Relaxed structures: Fm-3m NaH(100) on P-3m1 BaMg2Bi2(0001)

9 cells of NaH(100) on 5 of BaMg2Bi2(0001), with [001] along [11-20]; the film is strained by +2.1% and −1.7% in the plane and +0.2% along its normal. The learned potential PET-MAD placed the film on the substrate, for up to three pairs of terminations. DFT then relaxed up to 6 Å on each side of the interface, with the rest of the substrate held and the rest of the film rigid, and the same atoms of each slab alone.

The interface (15 Ba, 30 Bi, 72 H, 30 Mg and 72 Na atoms), relaxed in r2SCAN+rVV10:
219
Lattice="4.8605 0 0 -2.4302 21.0465 0 0 0 56" pbc="T T F"
Mg 2.427 1.406 7.134
Mg -0.003 5.615 7.134
Mg 2.427 9.824 7.134
Mg -0.003 14.034 7.134
Mg 2.427 18.243 7.134
Bi -0.001 2.807 7.687
Bi 2.43 7.017 7.687
Bi -0.001 11.226 7.687
Bi 2.43 15.435 7.687
Bi -0.001 19.645 7.687
Ba 0.003 0.004 9.987
Ba 2.433 4.213 9.987
Ba 0.003 8.422 9.987
Ba 2.433 12.632 9.987
Ba 0.003 16.841 9.987
Bi 2.43 1.403 12.19
Bi 0 5.612 12.19
Bi 2.43 9.822 12.19
Bi 0 14.031 12.19
Bi 2.43 18.24 12.19
Mg 0 2.806 13.122
Mg 2.43 7.015 13.122
Mg 0 11.225 13.122
Mg 2.43 15.434 13.122
Mg 0 19.643 13.122
Mg 2.43 1.403 15.137
Mg 0 5.612 15.137
Mg 2.43 9.822 15.137
Mg 0 14.031 15.137
Mg 2.43 18.24 15.137
Bi 0 2.806 16.068
Bi 2.43 7.015 16.068
Bi 0 11.225 16.068
Bi 2.43 15.434 16.068
Bi 0 19.643 16.068
Ba 0 0 18.253
Ba 2.43 4.209 18.253
Ba 0 8.419 18.253
Ba 2.43 12.628 18.253
Ba 0 16.837 18.253
Bi 2.43 1.403 20.438
Bi 0 5.612 20.438
Bi 2.43 9.822 20.438
Bi 0 14.031 20.438
Bi 2.43 18.24 20.438
Mg 0 2.806 21.37
Mg 2.43 7.015 21.37
Mg 0 11.225 21.37
Mg 2.43 15.434 21.37
Mg 0 19.643 21.37
Mg 2.43 1.403 23.385
Mg 0 5.612 23.385
Mg 2.43 9.822 23.385
Mg 0 14.031 23.385
Mg 2.43 18.24 23.385
Bi 0 2.806 24.317
Bi 2.43 7.015 24.317
Bi 0 11.225 24.317
Bi 2.43 15.434 24.317
Bi 0 19.643 24.317
Ba 0.001 8.408 26.446
Ba 2.43 21.017 26.439
Ba 2.431 4.253 26.47
Ba 0.001 16.776 26.527
Ba 2.431 12.66 26.566
Bi 2.432 9.788 28.554
Bi 2.432 18.272 28.606
Bi 2.43 1.345 28.791
Bi 0.002 5.636 28.809
Bi 0.002 13.962 29.006
Mg 0 2.797 29.134
Mg 2.432 7.101 29.542
Mg 0.002 19.529 29.536
Mg 0.002 10.96 29.58
Mg 2.433 15.537 29.552
H 2.434 16.147 31.446
H 2.434 7.224 31.543
H 0.003 10.323 31.455
H 0.004 19.284 31.504
Na 0.004 16.37 31.593
Na 2.434 10.002 31.789
Na 2.434 19.276 31.833
Na 0.004 7.042 31.89
Na 2.436 4.798 31.983
Na 2.436 0.615 32.072
H 0.005 0.426 32.356
Na 0.005 12.357 32.354
Na 2.435 14.22 32.415
Na 0.007 2.688 32.513
H 0.006 4.919 32.487
H 2.435 12.083 32.504
H 2.437 2.729 32.566
H 0.005 14.476 32.679
H 0.006 7.461 34.416
H 2.436 18.99 34.4
H 2.436 9.652 34.515
Na 0.006 0.331 34.628
Na 2.436 7.362 34.579
Na 0.006 9.733 34.617
Na 2.436 16.719 34.645
Na 0.006 19.067 34.586
H 2.436 0.286 34.673
Na 2.437 2.714 34.747
Na 0.006 5.039 34.672
H 2.436 5.114 34.723
H 0.005 12.007 34.738
Na 2.436 12.03 34.709
H 0.006 16.816 34.659
H 0.006 2.676 34.806
H 2.436 14.429 34.777
Na 0.006 14.459 34.783
H 0.006 0.363 37.068
Na 2.436 0.363 37.068
Na 0.006 2.701 37.068
H 2.436 2.701 37.068
H 0.006 5.04 37.068
Na 2.436 5.04 37.068
Na 0.006 7.379 37.068
H 2.436 7.379 37.068
H 0.006 9.717 37.068
Na 2.436 9.717 37.068
Na 0.006 12.056 37.068
H 2.436 12.056 37.068
H 0.006 14.394 37.068
Na 2.436 14.394 37.068
Na 0.006 16.733 37.068
H 2.436 16.733 37.068
H 0.006 19.071 37.068
Na 2.436 19.071 37.068
Na 0.006 0.363 39.451
H 2.436 0.363 39.451
H 0.006 2.701 39.451
Na 2.436 2.701 39.451
Na 0.006 5.04 39.451
H 2.436 5.04 39.451
H 0.006 7.379 39.451
Na 2.436 7.379 39.451
Na 0.006 9.717 39.451
H 2.436 9.717 39.451
H 0.006 12.056 39.451
Na 2.436 12.056 39.451
Na 0.006 14.394 39.451
H 2.436 14.394 39.451
H 0.006 16.733 39.451
Na 2.436 16.733 39.451
Na 0.006 19.071 39.451
H 2.436 19.071 39.451
H 0.006 0.363 41.834
Na 2.436 0.363 41.834
Na 0.006 2.701 41.834
H 2.436 2.701 41.834
H 0.006 5.04 41.834
Na 2.436 5.04 41.834
Na 0.006 7.379 41.834
H 2.436 7.379 41.834
H 0.006 9.717 41.834
Na 2.436 9.717 41.834
Na 0.006 12.056 41.834
H 2.436 12.056 41.834
H 0.006 14.394 41.834
Na 2.436 14.394 41.834
Na 0.006 16.733 41.834
H 2.436 16.733 41.834
H 0.006 19.071 41.834
Na 2.436 19.071 41.834
Na 0.006 0.363 44.218
H 2.436 0.363 44.218
H 0.006 2.701 44.218
Na 2.436 2.701 44.218
Na 0.006 5.04 44.218
H 2.436 5.04 44.218
H 0.006 7.379 44.218
Na 2.436 7.379 44.218
Na 0.006 9.717 44.218
H 2.436 9.717 44.218
H 0.006 12.056 44.218
Na 2.436 12.056 44.218
Na 0.006 14.394 44.218
H 2.436 14.394 44.218
H 0.006 16.733 44.218
Na 2.436 16.733 44.218
Na 0.006 19.071 44.218
H 2.436 19.071 44.218
H 0.005 0.369 46.587
Na 2.446 0.369 46.592
Na 0.015 2.708 46.592
H 2.435 2.707 46.587
H 0.005 5.046 46.587
Na 2.446 5.046 46.592
Na 0.016 7.385 46.592
H 2.435 7.384 46.587
H 0.005 9.723 46.587
Na 2.446 9.723 46.592
Na 0.016 12.062 46.592
H 2.435 12.061 46.587
H 0.005 14.4 46.587
Na 2.446 14.4 46.592
Na 0.015 16.738 46.592
H 2.435 16.738 46.587
H 0.005 19.077 46.587
Na 2.446 19.077 46.592
Na 0.006 0.362 48.963
H 2.431 0.362 48.983
H 0.001 2.701 48.983
Na 2.436 2.701 48.963
Na 0.006 5.039 48.963
H 2.431 5.04 48.983
H 0.001 7.378 48.983
Na 2.436 7.378 48.963
Na 0.006 9.716 48.963
H 2.431 9.716 48.983
H 0.001 12.055 48.983
Na 2.436 12.055 48.963
Na 0.006 14.393 48.963
H 2.431 14.393 48.983
H 0.001 16.732 48.983
Na 2.436 16.732 48.963
Na 0.006 19.07 48.963
H 2.431 19.07 48.983

The strained slab of Fm-3m NaH(100) alone (72 H and 72 Na atoms), relaxed in r2SCAN+rVV10:
144
Lattice="4.8605 0 0 -2.4302 21.0465 0 0 0 30.24" pbc="T T F"
H 0.007 0.349 6.792
Na 2.443 0.347 6.807
Na 0.013 2.688 6.81
H 2.438 2.687 6.794
H 0.008 5.027 6.794
Na 2.443 5.028 6.805
Na 0.014 7.364 6.809
H 2.438 7.36 6.787
H 0.008 9.706 6.795
Na 2.444 9.702 6.809
Na 0.014 12.048 6.814
H 2.438 12.043 6.8
H 0.007 14.378 6.799
Na 2.442 14.369 6.816
Na 0.013 16.721 6.8
H 2.438 16.716 6.781
H 0.007 19.055 6.788
Na 2.443 19.059 6.812
Na 0.012 0.35 9.18
H 2.438 0.351 9.184
H 0.008 2.69 9.184
Na 2.442 2.688 9.181
Na 0.012 5.027 9.182
H 2.438 5.03 9.185
H 0.008 7.37 9.181
Na 2.442 7.364 9.182
Na 0.012 9.702 9.179
H 2.438 9.704 9.183
H 0.008 12.043 9.186
Na 2.443 12.04 9.184
Na 0.012 14.383 9.182
H 2.438 14.383 9.185
H 0.008 16.724 9.18
Na 2.443 16.722 9.177
Na 0.012 19.059 9.182
H 2.438 19.059 9.181
H 0.011 0.351 11.543
Na 2.442 0.351 11.543
Na 0.011 2.689 11.543
H 2.442 2.689 11.543
H 0.011 5.027 11.543
Na 2.442 5.027 11.543
Na 0.011 7.366 11.543
H 2.442 7.366 11.543
H 0.011 9.704 11.543
Na 2.442 9.704 11.543
Na 0.011 12.043 11.543
H 2.442 12.043 11.543
H 0.011 14.382 11.543
Na 2.442 14.382 11.543
Na 0.011 16.72 11.543
H 2.442 16.72 11.543
H 0.011 19.058 11.543
Na 2.442 19.058 11.543
Na 0.011 0.351 13.927
H 2.442 0.351 13.927
H 0.011 2.689 13.927
Na 2.442 2.689 13.927
Na 0.011 5.027 13.927
H 2.442 5.027 13.927
H 0.011 7.366 13.927
Na 2.442 7.366 13.927
Na 0.011 9.704 13.927
H 2.442 9.704 13.927
H 0.011 12.043 13.927
Na 2.442 12.043 13.927
Na 0.011 14.382 13.927
H 2.442 14.382 13.927
H 0.011 16.72 13.927
Na 2.442 16.72 13.927
Na 0.011 19.058 13.927
H 2.442 19.058 13.927
H 0.011 0.351 16.31
Na 2.442 0.351 16.31
Na 0.011 2.689 16.31
H 2.442 2.689 16.31
H 0.011 5.027 16.31
Na 2.442 5.027 16.31
Na 0.011 7.366 16.31
H 2.442 7.366 16.31
H 0.011 9.704 16.31
Na 2.442 9.704 16.31
Na 0.011 12.043 16.31
H 2.442 12.043 16.31
H 0.011 14.382 16.31
Na 2.442 14.382 16.31
Na 0.011 16.72 16.31
H 2.442 16.72 16.31
H 0.011 19.058 16.31
Na 2.442 19.058 16.31
Na 0.011 0.351 18.693
H 2.442 0.351 18.693
H 0.011 2.689 18.693
Na 2.442 2.689 18.693
Na 0.011 5.027 18.693
H 2.442 5.027 18.693
H 0.011 7.366 18.693
Na 2.442 7.366 18.693
Na 0.011 9.704 18.693
H 2.442 9.704 18.693
H 0.011 12.043 18.693
Na 2.442 12.043 18.693
Na 0.011 14.382 18.693
H 2.442 14.382 18.693
H 0.011 16.72 18.693
Na 2.442 16.72 18.693
Na 0.011 19.058 18.693
H 2.442 19.058 18.693
H 0.01 0.356 21.063
Na 2.451 0.356 21.068
Na 0.021 2.695 21.068
H 2.441 2.695 21.063
H 0.01 5.033 21.063
Na 2.451 5.034 21.068
Na 0.021 7.372 21.068
H 2.441 7.372 21.063
H 0.01 9.71 21.063
Na 2.451 9.71 21.068
Na 0.021 12.049 21.068
H 2.441 12.049 21.063
H 0.01 14.387 21.063
Na 2.451 14.387 21.068
Na 0.021 16.726 21.068
H 2.441 16.726 21.063
H 0.01 19.064 21.063
Na 2.451 19.064 21.068
Na 0.011 0.35 23.438
Na 2.442 2.688 23.438
Na 0.011 5.027 23.438
Na 2.442 7.365 23.438
Na 0.011 9.704 23.438
Na 2.442 12.042 23.438
Na 0.011 14.381 23.438
Na 2.442 16.719 23.438
Na 0.011 19.058 23.438
H 2.437 0.35 23.459
H 0.006 2.688 23.459
H 2.437 5.027 23.459
H 0.006 7.365 23.459
H 2.437 9.704 23.459
H 0.006 12.043 23.459
H 2.437 14.381 23.459
H 0.006 16.72 23.459
H 2.437 19.058 23.459
